Relaxed structures from a DFT study of C on Si's site next to a vacancy of Si in Si3N4 (P63/m)

They can include metastable forms, forms that only their symmetry keeps from distorting, and reference structures, such as a clean host or a free molecule. Many lattices were held, and may come from another functional. Learned potentials proposed many of the starting structures, and made any amorphous part.

A supercell with the defect (1 C, 48 N and 34 Si atoms, charge -4), relaxed in r2SCAN:
83
Lattice="3.8027 -6.5865 -5.8122 3.8027 6.5865 -5.8122 7.6055 0 5.8122" pbc="T T T"
N 9.988 -0.212 -9.438
N 6.588 2.203 -9.398
Si 10.012 -1.175 -7.989
N 8.958 1.967 -7.963
Si 7.369 2.681 -7.969
C 5.034 -2.833 -7.563
Si 7.75 -2.708 -6.581
N 6.017 -2.301 -6.562
Si 5.195 1.137 -6.6
N 9.981 -0.218 -6.544
Si 9.822 1.509 -6.532
N 6.594 2.204 -6.502
Si 3.516 -3.917 -5.092
N 11.383 -2.217 -5.121
N 8.521 -2.097 -5.136
Si 5.34 -1.55 -5.12
Si 10.022 -1.186 -5.092
N 5.279 0.182 -5.108
N 12.772 0.171 -5.064
N 8.986 1.923 -5.064
Si 7.415 2.668 -5.078
N 4.891 4.405 -5.122
N 7.629 4.387 -5.087
Si 6.249 5.445 -5.095
N 5.15 -4.62 -5.042
N 3.749 -2.163 -4.998
Si 12.998 -1.548 -5.047
N 10.268 -4.378 -3.782
N 13.87 -2.183 -3.821
N 11.415 2.201 -3.669
Si 4.003 3.916 -3.691
Si 5.988 -5.062 -3.609
N 7.566 -4.396 -3.619
Si 7.84 -2.689 -3.632
N 6.222 -1.991 -3.646
N 10.055 -0.269 -3.613
Si 5.233 1.124 -3.65
Si 12.819 1.106 -3.582
Si 9.866 1.467 -3.622
N 3.893 2.174 -3.643
N 6.631 2.154 -3.633
N 10.025 4.614 -3.639
N 8.675 -2.152 -2.189
Si 5.405 -1.536 -2.189
Si 2.404 -1.115 -2.177
N 5.253 0.188 -2.185
N 12.804 0.278 -2.168
N 9.017 1.942 -2.187
Si 7.438 2.655 -2.187
N 4.788 4.418 -2.188
N 7.602 4.38 -2.204
Si 9.188 5.107 -2.191
N 3.79 -2.168 -2.149
Si 10.22 -1.252 -2.147
N 1.562 2.341 -2.086
N 11.571 -2.263 -2.048
N 6.641 2.14 -0.776
N 10.02 4.642 -0.771
Si 9.035 -5.411 -0.69
N 7.584 -4.403 -0.734
Si 7.882 -2.706 -0.742
N 6.257 -1.995 -0.743
N 2.364 -0.158 -0.731
N 10.031 -0.223 -0.715
Si 5.245 1.139 -0.715
Si 9.84 1.506 -0.711
Si 2.236 1.581 -0.666
N 3.871 2.164 -0.675
N 11.408 2.217 -0.681
Si 11.593 3.929 -0.717
N 10.268 -4.356 -0.581
N 8.588 -2.112 0.744
Si 5.417 -1.526 0.708
N 5.169 0.165 0.707
N 8.976 1.954 0.713
Si 9.996 -1.1 0.774
Si 7.366 2.649 0.764
Si 7.807 -2.684 2.179
N 9.942 -0.097 2.235
Si 5.212 1.194 2.174
Si 9.829 1.711 2.205
N 8.617 -2.161 3.63
N 5.176 0.219 3.629

A supercell with the defect (1 C, 48 N and 34 Si atoms, charge -4), relaxed in HSE06:
83
Lattice="3.8027 -6.5865 -5.8122 3.8027 6.5865 -5.8122 7.6055 0 5.8122" pbc="T T T"
N 9.988 -0.211 -9.439
N 6.587 2.204 -9.396
N 8.588 -2.167 -8.002
Si 10.012 -1.175 -7.991
N 8.955 1.97 -7.961
Si 7.367 2.685 -7.967
C 5.037 -2.837 -7.548
Si 7.75 -2.71 -6.582
N 6.013 -2.307 -6.561
Si 5.192 1.139 -6.598
N 9.98 -0.218 -6.545
Si 9.82 1.51 -6.531
N 6.593 2.204 -6.502
Si 3.511 -3.912 -5.088
N 11.381 -2.217 -5.129
N 8.519 -2.097 -5.138
Si 5.34 -1.552 -5.117
Si 12.998 -1.555 -5.053
Si 10.021 -1.186 -5.094
N 5.279 0.18 -5.108
N 12.778 0.165 -5.061
N 8.986 1.922 -5.063
Si 7.415 2.669 -5.079
N 4.894 4.41 -5.123
N 7.631 4.387 -5.089
Si 6.254 5.447 -5.097
N 5.146 -4.618 -5.041
N 3.747 -2.16 -4.992
N 10.252 -4.37 -3.795
N 13.869 -2.215 -3.837
N 11.416 2.202 -3.672
Si 4.009 3.911 -3.694
Si 5.984 -5.06 -3.608
N 7.561 -4.398 -3.617
Si 7.845 -2.693 -3.632
N 6.225 -1.992 -3.647
N 10.056 -0.271 -3.613
Si 5.237 1.119 -3.649
Si 12.818 1.108 -3.582
Si 9.868 1.467 -3.622
N 3.901 2.171 -3.641
N 6.633 2.153 -3.635
N 10.026 4.613 -3.641
N 8.679 -2.154 -2.188
Si 5.408 -1.539 -2.188
Si 2.406 -1.11 -2.178
N 5.255 0.186 -2.184
N 12.802 0.282 -2.167
N 9.018 1.941 -2.187
Si 7.439 2.656 -2.19
N 7.602 4.38 -2.209
Si 9.188 5.106 -2.195
N 3.791 -2.165 -2.147
Si 10.225 -1.254 -2.145
N 1.568 2.351 -2.079
N 11.577 -2.266 -2.041
N 6.641 2.14 -0.78
N 10.02 4.641 -0.776
Si 9.03 -5.414 -0.686
N 7.582 -4.407 -0.734
Si 7.89 -2.711 -0.74
N 6.261 -1.999 -0.744
N 2.367 -0.154 -0.731
N 10.032 -0.223 -0.715
Si 5.246 1.137 -0.714
Si 9.839 1.506 -0.71
Si 2.239 1.585 -0.662
N 3.874 2.163 -0.671
N 11.407 2.219 -0.676
Si 11.594 3.931 -0.716
N 10.25 -4.346 -0.57
N 8.59 -2.11 0.747
Si 5.42 -1.53 0.706
N 5.17 0.161 0.707
N 8.971 1.951 0.713
Si 9.997 -1.093 0.777
Si 7.362 2.649 0.758
Si 7.81 -2.683 2.18
N 9.942 -0.088 2.236
Si 5.206 1.192 2.172
Si 9.832 1.73 2.206
N 8.619 -2.159 3.632
N 5.179 0.219 3.629

A supercell with the defect (1 C, 48 N and 34 Si atoms, charge -4), relaxed in PBEsol:
83
Lattice="3.8027 -6.5865 -5.8122 3.8027 6.5865 -5.8122 7.6055 0 5.8122" pbc="T T T"
N 9.992 -0.199 -9.438
N 6.57 2.206 -9.401
N 8.595 -2.158 -8.003
Si 10.02 -1.163 -7.991
N 8.943 1.978 -7.962
Si 7.35 2.689 -7.968
C 5.045 -2.836 -7.563
Si 7.758 -2.708 -6.583
N 6.018 -2.312 -6.57
Si 5.185 1.118 -6.603
N 9.984 -0.205 -6.546
Si 9.814 1.524 -6.533
N 6.574 2.202 -6.503
Si 3.498 -3.903 -5.097
N 11.381 -2.214 -5.13
N 8.523 -2.084 -5.142
Si 5.352 -1.565 -5.117
Si 10.025 -1.173 -5.095
N 5.286 0.169 -5.109
N 12.796 0.154 -5.065
N 8.977 1.93 -5.064
Si 7.4 2.669 -5.079
N 4.896 4.417 -5.117
N 7.631 4.387 -5.088
Si 6.262 5.458 -5.095
N 5.129 -4.615 -5.044
N 3.75 -2.157 -4.989
Si 13.002 -1.571 -5.047
N 10.236 -4.336 -3.766
N 13.847 -2.264 -3.812
N 11.422 2.195 -3.673
Si 4.019 3.906 -3.689
Si 5.975 -5.047 -3.609
N 7.562 -4.401 -3.617
Si 7.868 -2.698 -3.632
N 6.236 -2.009 -3.648
N 10.062 -0.259 -3.615
N 2.342 -0.07 -3.576
Si 5.234 1.103 -3.647
Si 12.815 1.092 -3.582
Si 9.863 1.477 -3.625
N 3.905 2.167 -3.639
N 6.621 2.151 -3.632
N 10.035 4.596 -3.636
N 8.688 -2.138 -2.19
Si 5.42 -1.559 -2.186
Si 2.417 -1.098 -2.181
N 5.259 0.17 -2.18
N 12.802 0.238 -2.171
N 9.011 1.951 -2.189
Si 7.428 2.658 -2.189
N 7.602 4.381 -2.207
Si 9.195 5.092 -2.191
N 3.793 -2.166 -2.145
Si 10.237 -1.242 -2.147
N 1.548 2.348 -2.082
N 11.574 -2.263 -2.048
N 6.629 2.142 -0.775
N 10.026 4.627 -0.767
Si 9.034 -5.42 -0.691
N 7.587 -4.412 -0.735
Si 7.918 -2.718 -0.74
N 6.275 -2.018 -0.741
N 10.039 -0.213 -0.717
N 2.368 -0.146 -0.729
Si 5.24 1.126 -0.713
Si 9.831 1.514 -0.713
Si 2.23 1.593 -0.663
N 3.872 2.162 -0.669
N 11.409 2.212 -0.678
Si 11.608 3.924 -0.716
N 10.238 -4.313 -0.601
Si 5.431 -1.546 0.707
N 5.176 0.152 0.714
N 8.953 1.948 0.707
N 8.6 -2.1 0.75
Si 10.006 -1.077 0.781
Si 7.346 2.653 0.764
Si 7.827 -2.688 2.182
Si 5.204 1.187 2.175
Si 9.826 1.757 2.201
N 8.632 -2.157 3.634
N 5.184 0.209 3.629

A supercell with the defect (1 C, 48 N and 34 Si atoms, charge -4), relaxed in RPBE:
83
Lattice="3.8027 -6.5865 -5.8122 3.8027 6.5865 -5.8122 7.6055 0 5.8122" pbc="T T T"
N 9.987 -0.2 -9.438
N 6.575 2.201 -9.403
N 8.59 -2.155 -8.002
Si 10.016 -1.164 -7.99
N 8.947 1.976 -7.963
Si 7.355 2.685 -7.97
C 5.035 -2.834 -7.574
Si 7.753 -2.704 -6.583
N 6.018 -2.301 -6.574
Si 5.191 1.116 -6.608
N 9.981 -0.205 -6.545
Si 9.818 1.523 -6.532
N 6.581 2.198 -6.505
Si 3.5 -3.91 -5.1
N 11.381 -2.215 -5.126
N 8.519 -2.08 -5.141
Si 5.349 -1.563 -5.12
Si 10.024 -1.174 -5.095
N 5.29 0.17 -5.111
N 12.794 0.159 -5.065
N 8.977 1.928 -5.064
Si 7.402 2.669 -5.08
N 4.892 4.415 -5.117
N 7.629 4.389 -5.088
Si 6.256 5.457 -5.095
N 5.132 -4.618 -5.043
N 3.748 -2.159 -4.991
Si 13.003 -1.565 -5.044
N 13.85 -2.221 -3.795
N 10.266 -4.354 -3.747
Si 5.232 1.108 -3.65
N 11.422 2.193 -3.668
Si 4.009 3.914 -3.688
Si 5.981 -5.049 -3.61
N 7.569 -4.4 -3.618
Si 7.86 -2.693 -3.633
N 6.232 -2.003 -3.648
N 10.056 -0.258 -3.615
Si 12.819 1.088 -3.578
Si 9.862 1.476 -3.624
N 6.623 2.149 -3.632
N 3.898 2.17 -3.641
N 10.034 4.601 -3.636
N 8.682 -2.135 -2.191
Si 5.415 -1.552 -2.187
Si 2.411 -1.102 -2.179
N 5.257 0.175 -2.183
N 12.819 0.228 -2.171
N 9.009 1.947 -2.188
Si 7.427 2.657 -2.186
N 7.601 4.381 -2.205
Si 9.195 5.095 -2.19
N 11.563 -2.264 -2.058
N 3.791 -2.166 -2.146
Si 10.228 -1.24 -2.149
N 1.534 2.335 -2.088
N 6.631 2.139 -0.771
N 10.027 4.63 -0.765
Si 9.043 -5.418 -0.691
N 7.591 -4.409 -0.734
Si 7.908 -2.713 -0.742
N 6.271 -2.009 -0.742
N 10.032 -0.214 -0.717
N 2.359 -0.147 -0.731
Si 5.239 1.129 -0.714
Si 9.833 1.514 -0.712
Si 2.226 1.592 -0.667
N 3.868 2.164 -0.673
N 11.412 2.209 -0.683
Si 11.606 3.924 -0.716
N 10.263 -4.33 -0.616
N 8.595 -2.1 0.747
Si 5.428 -1.54 0.708
N 5.178 0.157 0.714
N 8.958 1.95 0.71
Si 10.003 -1.082 0.779
Si 7.349 2.65 0.77
Si 7.823 -2.689 2.181
N 9.938 -0.077 2.236
Si 5.217 1.189 2.177
Si 9.822 1.738 2.204
N 8.627 -2.156 3.633
N 5.187 0.21 3.631
